Relaxed structures from a DFT study of an O vacancy near the interface of SiO2 on the polar faces of 4H-SiC

They can include metastable forms and reference structures, such as a clean host or a free molecule. Learned potentials proposed many of the starting structures, and made any amorphous part.

A periodic cell (C182H16O125Si240, charge +2), relaxed in HSE06:
563
Lattice="10.6704 11.089 0 -11.524 11.089 0 -0.8096 0.6209 25.9901" pbc="T T T"
C 3.632 15.729 0.51
C -7.935 7.63 0.637
C 3.159 7.619 0.626
C 4.504 12.727 0.649
C -6.605 12.759 0.619
C 4.086 4.65 0.658
C 0.973 5.307 0.743
C -4.947 6.874 0.704
C 6.161 6.875 0.732
C 8.271 9.045 0.71
C -2.839 9.053 0.703
C 7.534 12.142 0.739
C -3.568 12.155 0.74
C 0.539 16.397 0.732
C 1.888 2.396 0.782
C -1.083 3.063 0.795
C -1.92 6.08 0.814
C 0.174 8.298 0.807
C -5.8 9.83 0.787
C 5.299 9.823 0.79
C -8.789 10.569 0.763
C 2.315 10.562 0.763
C -0.681 11.215 0.776
C 10.418 11.219 0.768
C 1.458 13.477 0.767
C -1.515 14.154 0.805
C -4.503 14.999 0.804
C 6.603 14.987 0.782
C -2.342 17.167 0.821
C -0.249 19.388 0.813
Si 2.729 5.885 1.233
Si 3.198 13.994 1.242
Si 2.323 16.945 1.182
Si -6.228 8.094 1.341
Si -4.073 10.341 1.289
Si 7.029 10.337 1.289
Si -7.911 13.963 1.306
Si 5.306 16.227 1.3
Si 0.6 3.587 1.407
Si -2.368 4.33 1.401
Si -3.253 7.339 1.352
Si 4.867 8.103 1.352
Si 1.884 8.83 1.352
Si -1.128 9.514 1.383
Si -7.072 11.05 1.356
Si 4.028 11.054 1.371
Si -10.072 11.757 1.394
Si 1.028 11.76 1.389
Si -4.932 13.269 1.365
Si 6.165 13.273 1.356
Si 0.182 14.677 1.4
Si -2.773 15.423 1.42
Si -5.735 16.266 1.418
Si -3.653 18.431 1.375
Si 1.464 19.91 1.357
Si -1.542 20.601 1.387
Si -0.235 6.597 1.452
Si -1.896 12.466 1.513
Si 9.199 12.465 1.511
Si -0.65 17.682 1.452
C 2.322 16.937 3.13
C 2.749 5.852 3.151
C -3.225 7.329 3.232
C -6.222 8.079 3.22
C 4.873 8.079 3.226
C 1.902 8.81 3.234
C -4.068 10.323 3.199
C 7.031 10.319 3.198
C -7.065 11.049 3.235
C 4.031 11.042 3.245
C -4.936 13.249 3.243
C 6.165 13.245 3.238
C -7.903 13.99 3.196
C 3.193 13.992 3.166
C 5.299 16.207 3.197
C -3.646 18.418 3.249
C 1.477 19.901 3.238
C 0.617 3.616 3.274
C -2.364 4.364 3.267
C -0.226 6.58 3.297
C -1.103 9.529 3.261
C -10.058 11.763 3.267
C 1.04 11.763 3.264
C -1.925 12.485 3.342
C 9.173 12.484 3.339
C 0.193 14.703 3.273
C -2.788 15.454 3.282
C -5.784 16.213 3.259
C -0.649 17.667 3.3
C -1.526 20.619 3.263
Si 2.333 4.131 3.845
Si -4.51 8.578 3.841
Si 6.591 8.582 3.849
Si 4.881 14.483 3.848
Si 1.916 15.22 3.83
Si 4.019 17.436 3.829
Si 0.206 1.9 3.931
Si -0.659 4.851 3.901
Si -3.664 5.603 3.857
Si 4.444 6.359 3.857
Si 1.487 7.084 3.868
Si -1.523 7.814 3.894
Si -7.492 9.313 3.868
Si 3.601 9.318 3.875
Si 0.613 10.034 3.885
Si -2.375 10.758 3.908
Si 8.724 10.757 3.907
Si -5.357 11.523 3.87
Si 5.74 11.526 3.869
Si -8.344 12.264 3.876
Si 2.756 12.276 3.864
Si -0.217 12.99 3.93
Si -3.225 13.727 3.904
Si 7.867 13.729 3.897
Si -6.212 14.475 3.876
Si -1.072 15.939 3.907
Si -4.066 16.698 3.894
Si 1.072 18.165 3.861
Si -1.937 18.903 3.902
Si 0.19 21.119 3.889
C 2.343 4.129 5.741
C -3.657 5.601 5.744
C 4.453 6.35 5.743
C -4.509 8.571 5.736
C 6.59 8.57 5.741
C 4.885 14.474 5.744
C 1.918 15.218 5.738
C 4.026 17.437 5.729
C 0.2 1.9 5.798
C -0.656 4.854 5.772
C 1.491 7.079 5.752
C -1.516 7.813 5.771
C -7.49 9.309 5.758
C 3.606 9.309 5.762
C 0.619 10.034 5.774
C -2.375 10.759 5.783
C 8.723 10.757 5.782
C -5.356 11.511 5.756
C 5.741 11.509 5.756
C -8.341 12.263 5.766
C 2.756 12.266 5.762
C -0.226 12.991 5.8
C -3.228 13.726 5.777
C 7.868 13.724 5.771
C -6.21 14.473 5.759
C -1.079 15.942 5.779
C -4.075 16.692 5.767
C 1.069 18.166 5.751
C -1.937 18.901 5.778
C 0.194 21.121 5.777
Si 0.637 3.631 6.384
Si -2.373 4.365 6.374
Si 2.76 5.849 6.392
Si -0.22 6.583 6.373
Si -3.235 7.332 6.364
Si -6.213 8.07 6.374
Si 4.885 8.075 6.38
Si -9.188 8.8 6.394
Si 1.905 8.805 6.394
Si -1.088 9.536 6.403
Si -4.083 10.281 6.4
Si 7.014 10.283 6.402
Si -7.06 11.027 6.397
Si 4.036 11.031 6.395
Si -10.044 11.758 6.409
Si 1.055 11.762 6.409
Si -1.944 12.487 6.393
Si 9.15 12.487 6.388
Si -4.936 13.228 6.389
Si 6.157 13.23 6.381
Si -7.912 13.982 6.396
Si 3.187 13.985 6.393
Si 0.217 14.721 6.39
Si -2.791 15.452 6.388
Si -5.791 16.206 6.374
Si 5.301 16.204 6.363
Si 2.338 16.936 6.389
Si -0.639 17.671 6.38
Si -3.656 18.425 6.376
Si -1.513 20.624 6.406
C -2.368 4.36 8.246
C -0.213 6.585 8.242
C -3.236 7.335 8.236
C -5.793 16.204 8.247
C 5.3 16.203 8.243
C -3.659 18.426 8.245
C 0.645 3.629 8.254
C 2.761 5.844 8.279
C -6.209 8.066 8.266
C 4.89 8.068 8.267
C -9.187 8.798 8.281
C 1.907 8.801 8.277
C -1.085 9.538 8.282
C -4.082 10.283 8.288
C 7.015 10.282 8.289
C -7.06 11.021 8.287
C 4.036 11.023 8.288
C -10.043 11.758 8.291
C 1.054 11.762 8.294
C -1.944 12.483 8.261
C 9.15 12.48 8.254
C -4.939 13.217 8.264
C 6.154 13.216 8.26
C -7.908 13.974 8.284
C 3.189 13.976 8.289
C 0.222 14.72 8.264
C -2.788 15.448 8.259
C 2.335 16.932 8.284
C -0.635 17.673 8.252
C -1.51 20.626 8.285
Si -1.059 3.106 8.841
Si -1.935 6.117 8.822
Si -4.528 14.948 8.842
Si 6.564 14.948 8.835
Si -2.357 17.207 8.832
Si 1.051 5.348 8.903
Si -4.932 6.832 8.891
Si -7.905 7.566 8.922
Si 3.191 7.572 8.912
Si 0.199 8.303 8.9
Si -2.799 9.047 8.904
Si -5.785 9.783 8.925
Si 5.31 9.787 8.926
Si -8.762 10.522 8.917
Si 2.333 10.525 8.918
Si -11.76 11.267 8.908
Si -0.661 11.268 8.911
Si -3.646 12.008 8.921
Si 7.448 12.009 8.917
Si -6.636 12.739 8.939
Si 4.457 12.741 8.944
Si -9.613 13.489 8.919
Si 1.487 13.492 8.931
Si -1.477 14.196 8.857
Si -7.486 15.698 8.914
Si 3.609 15.698 8.923
Si 0.631 16.437 8.92
Si -5.357 17.924 8.895
Si -0.224 19.391 8.907
Si -3.225 20.138 8.909
C -1.047 3.089 10.695
C -1.934 6.118 10.667
C -1.463 14.182 10.715
C -4.536 14.936 10.69
C 6.556 14.933 10.683
C -2.356 17.21 10.677
C 1.052 5.34 10.803
C -4.928 6.827 10.786
C -7.897 7.565 10.826
C 3.197 7.572 10.808
C 0.196 8.293 10.786
C -2.799 9.043 10.795
C -5.782 9.78 10.827
C 5.311 9.782 10.827
C -8.764 10.52 10.803
C 2.328 10.523 10.803
C -11.762 11.272 10.796
C -0.665 11.273 10.8
C -3.64 12.011 10.828
C 7.453 12.009 10.823
C -9.612 13.493 10.816
C 1.486 13.498 10.836
C -7.479 15.695 10.81
C 3.616 15.695 10.829
C 0.633 16.431 10.829
C -5.356 17.919 10.788
C -0.227 19.383 10.794
C -3.225 20.134 10.799
C -6.636 12.733 10.86
C 4.455 12.734 10.871
Si -2.365 4.351 11.083
Si -2.786 15.443 11.096
Si -1.508 1.423 11.446
Si 0.601 3.614 11.429
Si -5.322 5.089 11.392
Si 2.768 5.846 11.42
Si -0.256 6.558 11.386
Si -3.211 7.297 11.387
Si -9.194 8.796 11.423
Si 1.898 8.797 11.413
Si -1.081 9.54 11.392
Si -4.072 10.278 11.44
Si 7.021 10.278 11.438
Si -10.048 11.761 11.4
Si 1.048 11.764 11.411
Si 6.18 13.25 11.45
Si -5.75 16.181 11.389
Si -0.679 17.649 11.403
Si -3.638 18.387 11.39
Si -1.506 20.63 11.395
Si -6.19 8.056 11.469
Si 4.901 8.059 11.464
Si -7.069 10.994 11.477
Si 4.02 10.992 11.484
Si -1.932 12.515 11.456
Si -4.914 13.251 11.453
Si -7.915 13.983 11.476
Si 3.18 13.986 11.506
Si 0.184 14.711 11.468
Si 2.347 16.931 11.466
C -2.356 4.33 12.805
C -2.78 15.424 12.818
C -5.271 5.073 13.273
C 2.789 5.857 13.303
C -0.282 6.522 13.286
C -3.189 7.263 13.283
C -9.209 8.789 13.299
C 1.876 8.786 13.286
C -1.079 9.552 13.26
C -4.07 10.276 13.328
C 7.019 10.274 13.325
C -10.042 11.759 13.257
C 1.051 11.762 13.269
C -5.705 16.167 13.273
C -0.706 17.618 13.303
C -3.621 18.354 13.284
C -1.503 20.643 13.263
C -1.51 1.447 13.42
C 0.563 3.611 13.366
C -6.166 8.049 13.413
C 4.916 8.046 13.41
C -7.071 10.975 13.399
C 4.014 10.964 13.409
C -1.936 12.541 13.429
C -4.9 13.263 13.387
C 6.198 13.259 13.382
C -7.932 13.998 13.421
C 0.148 14.715 13.426
C 2.373 16.944 13.375
C 3.165 14.001 13.468
Si -0.894 4.781 13.821
Si -3.451 5.43 13.784
Si -1.494 7.807 13.84
Si -1.326 15.879 13.85
Si -3.882 16.522 13.793
Si -1.925 18.9 13.846
Si -2.736 2.872 13.862
Si 2.259 4.183 13.935
Si -6.521 6.293 13.941
Si 4.543 6.287 13.909
Si 1.427 7.055 13.868
Si -10.472 10.039 13.879
Si 0.619 10.038 13.878
Si -2.361 10.775 13.922
Si 8.73 10.771 13.919
Si -8.357 12.232 13.944
Si -3.165 13.968 13.876
Si 1.001 18.154 13.903
Si 0.23 1.866 13.974
Si -4.422 8.524 13.963
Si 6.662 8.52 13.956
Si -7.53 9.211 14.036
Si 3.544 9.192 14.045
Si -5.349 11.512 13.964
Si 5.738 11.509 13.957
Si 2.736 12.227 13.967
Si -0.199 12.959 13.998
Si -6.178 14.499 13.952
Si 4.93 14.497 13.966
Si 1.839 15.278 14.053
C -2.361 4.395 15.118
C -2.804 15.494 15.134
H 1.287 7.105 15.319
H 0.838 18.224 15.352
O 2.019 4.483 15.526
O 4.707 6.136 15.549
O -1.543 7.94 15.474
O -10.411 10.209 15.525
O 0.669 10.199 15.523
O -1.986 19.035 15.476
O 0.43 1.648 15.641
O -6.236 6.159 15.573
O -4.085 8.562 15.596
O 6.986 8.56 15.588
O -2.347 10.517 15.555
O 8.731 10.515 15.551
O -5.457 11.503 15.583
O 5.604 11.524 15.574
O -8.563 12.128 15.578
O 2.524 12.1 15.599
O -6.058 14.706 15.589
O 5.098 14.709 15.601
O -7.737 8.939 15.66
O 3.281 8.863 15.66
O -0.004 12.734 15.66
O 1.637 15.55 15.68
Si -2.588 9.008 16.114
Si -3.041 20.094 16.114
H -2.371 4.431 16.202
Si -9.981 11.629 16.201
Si 1.096 11.617 16.213
H -2.822 15.535 16.219
Si -6.413 15.982 16.516
Si 4.812 15.994 16.54
H -0.716 1.609 16.997
Si 2.327 5.055 16.986
Si -7.995 8.246 17.115
Si 3 8.178 17.121
Si -5.298 11.83 17.138
Si 5.76 11.834 17.129
H -1.123 12.836 17.12
Si 2.028 16.224 17.105
O 2.057 17.837 17.082
O 2.342 6.67 17.151
O -4.074 12.864 17.304
O 7.003 12.869 17.277
O -7.727 15.621 17.402
O 3.517 15.695 17.457
O -5.334 16.368 17.648
O -4.736 5.207 17.68
O -2.311 8.963 17.689
O -6.633 12.554 17.731
O -2.788 20.051 17.684
O -6.555 8.201 17.843
O 4.45 8.159 17.83
O -9.858 11.495 17.811
O 1.204 11.465 17.818
O 4.463 12.582 17.757
O -1.099 1.396 17.862
O -5.022 10.414 17.891
O 6.001 10.398 17.852
O 1.295 4.23 17.951
O -1.518 12.639 17.979
O 1.989 9.034 18.064
O -9.016 9.088 18.051
Si 8.196 13.147 18.311
O 1.123 15.688 18.333
Si -2.933 13.267 18.371
O -2.198 3.679 18.511
O -2.829 14.889 18.472
O -2.058 6.492 18.649
Si 5.529 9.049 18.626
Si -5.498 9.077 18.673
O -2.596 17.575 18.691
Si -2.668 8.003 18.92
Si -9.608 10.31 18.922
Si 1.446 10.291 18.929
Si -3.161 19.078 18.909
O -4.276 8.069 19.047
O -4.774 19.15 19.002
Si -6.97 13.302 19.124
Si 4.15 13.305 19.173
Si -5.68 16.14 19.248
Si 1.703 3.515 19.342
Si -5.083 4.975 19.285
Si -2.258 5.054 19.334
O -8.546 13.669 19.277
O 2.603 13.721 19.314
O -6.091 14.592 19.424
O 5.13 14.538 19.483
Si -2.847 16.168 19.462
O 0.06 10.03 19.718
O 7.71 12.447 19.69
Si 1.484 14.821 19.663
H -6.724 17.032 19.75
O -0.349 21.109 19.651
H -6.042 5.928 19.829
O -3.401 12.616 19.779
O 4.872 9.533 20.01
O -6.175 9.567 20.048
O 0.478 2.676 20.067
O -3.66 5.115 20.112
O -8.565 10.644 20.142
O 2.505 10.621 20.128
O -4.324 16.32 20.111
O 0.124 14.117 20.186
O -2.501 19.685 20.241
O 1.88 4.853 20.299
O -1.987 8.531 20.275
O 4.53 12.218 20.296
O -6.565 12.259 20.272
O -0.917 4.847 20.416
O -1.756 15.935 20.624
Si 4.036 10.734 20.663
Si -7.028 10.775 20.679
Si -1.044 9.719 20.846
Si -1.436 20.756 20.789
O 2.024 15.771 20.89
Si -0.518 3.278 21.181
Si 0.647 5.355 21.173
Si 8.133 12.134 21.202
O -1.96 10.971 21.271
O 9.24 10.968 21.283
Si -2.892 12.301 21.268
Si -0.934 14.699 21.275
O 0.779 6.873 21.523
O -1.75 2.438 21.64
O -1.959 13.546 21.725
O 0.623 17.799 21.769
O 6.842 11.923 22.14
O -0.686 20.101 22.062
O -0.333 9.123 22.196
O 4.432 10.647 22.236
O -6.611 10.768 22.25
O -4.208 12.119 22.217
Si 1.229 16.35 22.181
O 0.33 4.167 22.263
O -0.019 15.325 22.479
Si 0.128 7.71 22.777
Si -0.245 18.727 22.765
Si 5.555 11.486 23.057
Si -5.507 11.638 23.074
O -1.12 6.771 23.225
O -1.568 17.889 23.223
O 2.102 16.602 23.52
O 4.796 12.663 23.826
O -6.336 12.842 23.79
O 1.28 7.757 23.911
O -2.241 4.462 24.117
O -2.715 15.569 24.13
O 0.693 19.02 24.057
O 3.676 14.791 24.233
O -7.777 14.886 24.175
O -1.327 2.048 24.304
O -6.018 6.004 24.321
O 3.946 8.137 24.286
O -7.186 8.177 24.276
O -4.467 8.322 24.285
O -8.726 10.112 24.348
O 2.302 10.058 24.328
O -2.43 10.429 24.343
O 8.679 10.414 24.34
O 6.124 10.63 24.29
O -4.977 10.763 24.318
O -11.121 11.231 24.341
O -8.946 12.65 24.344
O -1.772 13.148 24.341
O -6.4 17.068 24.344
O -4.838 19.34 24.304
O -0.02 11.259 24.354
O 2.217 12.632 24.365
Si -1.511 5.876 24.517
Si -1.941 16.978 24.494
Si 3.253 16.271 24.615
Si -7.542 13.337 24.717
Si -5.795 7.532 24.829
Si 2.444 8.523 24.763
Si -8.675 8.556 24.779
Si -3.835 9.747 24.841
Si 3.649 13.294 24.754
Si 5.344 7.546 24.867
Si 7.305 9.697 24.851
Si -9.625 11.299 24.915
Si 1.483 11.309 24.915
Si 9.62 11.644 24.899
Si -1.482 11.654 24.906
Si -7.53 16.175 25.019
Si -2.292 3.122 25.066
Si -2.731 14.232 25.073
O -0.084 5.706 25.314
O 7.042 13.218 25.349
O -0.536 16.766 25.313
O -2.562 6.765 25.366
O -4.095 13.269 25.358
O -2.985 17.857 25.38
H 1.018 3.026 25.677
H -4.846 4.51 25.678
H -0.669 8.88 25.702
H -6.636 10.453 25.685
H 4.46 10.456 25.688
H 0.564 14.109 25.663
H -5.198 15.617 25.703
H -1.074 19.958 25.709
